Relaxed structures from a DFT study of these cases:
- a Ga dangling bond (backed by three N) with added F near the interface of SiO2 on the polar faces of Al0.25Ga0.75N
- a Ga dangling bond (backed by three N) near the interface of SiO2 on the polar faces of Al0.25Ga0.75N

They can include metastable forms and reference structures, such as a clean host or a free molecule. Learned potentials proposed many of the starting structures, and made any amorphous part.

A periodic cell (Al20FGa59H5N75O73Si33), relaxed in HSE06:
266
Lattice="11.4786 0 0 -0.4415 11.4701 0 0.8757 -0.6175 24.9292" pbc="T T T"
N 8.491 7.179 0.496
N 2.299 8.836 0.458
N 4.62 11.062 0.598
N 9.4 4.157 0.694
N 3.293 5.714 0.73
N 0.16 6.444 0.718
N 5.419 7.932 0.699
N 6.236 4.891 0.755
N 1.881 0.413 0.878
N 10.368 1.133 0.939
N 7.22 1.903 0.878
N 1.032 3.392 0.86
N 10.754 9.562 0.852
N 7.779 10.32 0.855
N 4.132 2.692 0.962
Ga 10.291 7.712 1.239
Ga 4.091 9.299 1.225
Ga 3.744 0.846 1.323
Ga 11.152 4.697 1.347
Ga 8.025 5.408 1.256
Ga 1.92 7.032 1.276
Ga 7.216 8.511 1.315
Al 1.051 10.062 1.287
Ga 6.79 0.083 1.358
Ga 9.008 2.392 1.411
Ga 2.786 3.971 1.433
Al 5.016 6.172 1.385
Al 9.483 10.853 1.44
Al 0.59 1.653 1.464
Ga 5.906 3.17 1.51
N 8.031 5.451 3.244
N 10.271 7.72 3.217
N 4.104 9.226 3.226
N 1.101 9.979 3.204
N 6.772 0.087 3.307
N 3.727 0.854 3.292
N 0.625 1.644 3.326
N 11.167 4.691 3.291
N 5.003 6.219 3.285
N 1.971 7.012 3.261
N 7.155 8.484 3.263
N 9.44 10.792 3.312
N 8.97 2.405 3.352
N 5.908 3.206 3.421
N 2.807 3.998 3.367
Ga 1.949 0.324 3.873
Ga 10.32 1.122 3.924
Ga 1.028 3.437 3.946
Ga 9.386 4.21 3.923
Al 6.317 4.978 3.924
Al 3.26 5.749 3.913
Ga 0.163 6.484 3.875
Ga 8.51 7.223 3.896
Al 5.42 7.989 3.873
Al 2.383 8.757 3.887
Ga 10.779 9.501 3.863
Ga 7.657 10.274 3.92
Ga 4.573 11.018 3.922
Ga 7.209 1.87 3.971
Ga 4.12 2.655 3.95
N 1.938 0.333 5.814
N 6.322 4.977 5.819
N 3.231 5.753 5.818
N 0.185 6.455 5.848
N 8.519 7.247 5.848
N 5.411 8.025 5.787
N 2.404 8.734 5.814
N 10.77 9.513 5.809
N 10.315 1.109 5.855
N 7.192 1.834 5.904
N 4.114 2.648 5.89
N 0.993 3.445 5.877
N 9.434 4.214 5.867
N 7.619 10.309 5.877
N 4.597 11.004 5.883
Al 11.175 4.7 6.437
Al 1.927 6.979 6.423
Ga 1.053 10.026 6.449
Ga 9.427 10.783 6.45
Al 6.76 0.084 6.49
Ga 3.697 0.833 6.471
Ga 0.613 1.614 6.451
Ga 8.983 2.394 6.454
Ga 5.903 3.186 6.48
Ga 2.78 3.956 6.453
Ga 8.078 5.465 6.513
Ga 5.008 6.247 6.504
Ga 10.299 7.745 6.454
Ga 7.172 8.509 6.5
Al 4.14 9.256 6.459
N 11.167 4.675 8.317
N 1.933 6.949 8.333
N 6.75 0.103 8.387
N 3.669 0.879 8.417
N 0.65 1.568 8.385
N 8.986 2.379 8.371
N 5.881 3.226 8.429
N 2.81 3.909 8.399
N 10.271 7.768 8.399
N 4.174 9.236 8.375
N 1.063 10.079 8.408
N 9.434 10.77 8.386
N 8.032 5.446 8.463
N 5.051 6.243 8.51
N 7.129 8.482 8.465
Al 4.139 2.656 8.907
Ga 0.111 6.463 8.93
Ga 2.379 8.754 8.919
Al 1.951 0.359 9.032
Ga 10.325 1.103 8.982
Ga 7.22 1.901 9.019
Ga 0.997 3.381 8.976
Ga 9.406 4.162 9.009
Ga 3.271 5.676 9.029
Ga 7.654 10.286 9.008
Al 6.323 4.948 9.132
Ga 8.509 7.24 9.1
Ga 10.771 9.534 9.063
Ga 4.546 11.053 9.055
Al 5.417 8.012 9.155
N 4.144 2.711 10.741
N 1.985 0.351 10.945
N 10.351 1.133 10.88
N 0.945 3.327 10.916
N 9.426 4.103 10.921
N 0.145 6.489 10.851
N 2.357 8.659 10.855
N 7.697 10.3 10.927
N 7.283 1.904 10.964
N 8.528 7.243 11.04
N 4.501 11.05 11.045
N 6.326 4.934 11.092
N 3.182 5.662 11.089
N 5.331 8.075 11.141
N 10.816 9.566 11.057
Al 1.862 6.932 11.2
Ga 2.722 3.784 11.41
Ga 6.779 0.116 11.531
Al 9.053 2.354 11.547
Ga 11.177 4.686 11.497
Ga 1.161 10.039 11.532
Ga 9.453 10.853 11.521
Ga 3.733 1.041 11.584
Al 0.641 1.541 11.637
Ga 5.867 3.079 11.567
Ga 8.17 5.41 11.662
Ga 10.32 7.745 11.727
Ga 7.215 8.547 11.68
Al 3.929 9.344 11.662
Ga 4.991 6.212 11.8
F 2.45 2.334 12.75
O 5.162 2.042 13.032
O 2.686 9.706 13.108
O 11.666 0.792 13.16
O 9.333 2.102 13.24
O 11.428 5.12 13.241
H 10.544 7.834 13.246
O 6.909 -0.101 13.297
O 8.746 5.259 13.367
O 7.488 8.888 13.456
O 5 6.034 13.62
O 9.04 11.005 13.767
Si 10.281 1.022 13.959
Si 7.47 10.38 14.045
Si 10.13 5.226 14.182
Si 5.263 2.295 14.643
O 3.304 7.694 14.654
Si 3.005 9.27 14.686
O 6.434 3.431 14.794
Si 4.141 6.333 14.948
O 4.361 10.079 14.934
O 3.793 2.746 15.139
O 2.973 5.199 15.111
O 10.211 3.987 15.209
O 10.137 6.532 15.178
O 10.648 1.436 15.477
O 5.645 1.03 15.56
O 6.899 10.445 15.568
O 1.193 3.188 15.68
Si 2.711 3.745 15.786
O 1.876 9.523 15.816
O 7.788 5.583 15.901
Si 5.369 10.928 15.862
Si 11.101 2.921 15.996
Si 7.168 4.07 16.09
O 5.024 6.501 16.334
Si 8.985 6.656 16.287
O 8.665 8.25 16.514
O 8.19 3.003 16.739
O 10.926 9.654 16.66
O 5.984 4.244 17.186
Si 0.973 9.386 17.167
O 3.009 3.874 17.343
Si 9.479 9.383 17.354
O 4.894 10.585 17.359
O 10.666 3.032 17.566
O 8.611 10.728 17.632
Si 5.61 5.736 17.678
O 9.495 6.174 17.746
O 1.079 7.934 17.926
Si 9.114 2.953 18.076
O 1.446 10.532 18.232
O 6.943 6.271 18.487
Si 3.146 4.623 18.741
O 4.421 5.627 18.757
Si 5.386 -0.455 18.913
O 8.909 1.577 18.874
Si 8.454 5.769 18.919
O 9.874 8.901 18.852
Si 8.485 0.033 18.96
O 1.844 5.547 18.985
O 4.497 0.887 19.123
O 8.624 4.157 19.06
O 6.912 -0.064 19.177
Si 1.391 7.068 19.286
Si 1.694 -0.383 19.756
O 3.383 3.414 19.77
O 4.465 9.73 19.8
O 2.106 1.165 19.964
O 2.62 7.812 20.018
Si 3.586 1.847 20.073
Si 9.96 9.832 20.183
O 11.2 10.854 20.175
O 8.921 6.484 20.284
O 11.589 6.889 20.284
O 8.67 10.78 20.269
Si 3.281 9.106 20.721
O 2.154 10.259 20.805
Si 10.192 7.121 21.059
O 10.048 8.713 21.323
O 4.336 1.902 21.499
O 5.788 -0.243 22.103
O 3.644 8.661 22.246
Si 5.239 1.171 22.598
O 10.095 6.464 22.569
O 5.36 4.212 23.234
O 6.147 8.641 23.181
O 11.478 4.29 23.299
O 1.567 7.313 23.26
O 10.211 1.924 23.391
O 6.429 1.952 23.377
O 8.781 4.106 23.398
O 2.762 4.706 23.356
O 7.398 6.261 23.409
O 1.548 0.873 23.521
Ga 6.019 10.381 23.536
O 8.205 -0.562 23.589
O 4.677 6.62 23.561
O 8.731 8.333 23.578
Si 2.71 8.379 23.561
O 10.335 10.349 23.643
O 4.124 0.665 23.739
Ga 7.019 3.724 23.733
Ga 1.2 5.573 23.692
Si 8.955 6.748 23.685
O 2.021 9.863 23.688
Si 10.211 3.467 23.807
Ga 11.281 0.593 23.889
Si 4.21 5.084 23.858
Si 6.151 7.24 23.854
Si 2.722 -0.055 24.05
Si 8.864 9.856 24.017
H 8.057 1.255 24.784
H 1.936 2.756 24.766
H 11.575 9.044 24.762
H 5.104 2.11 24.879
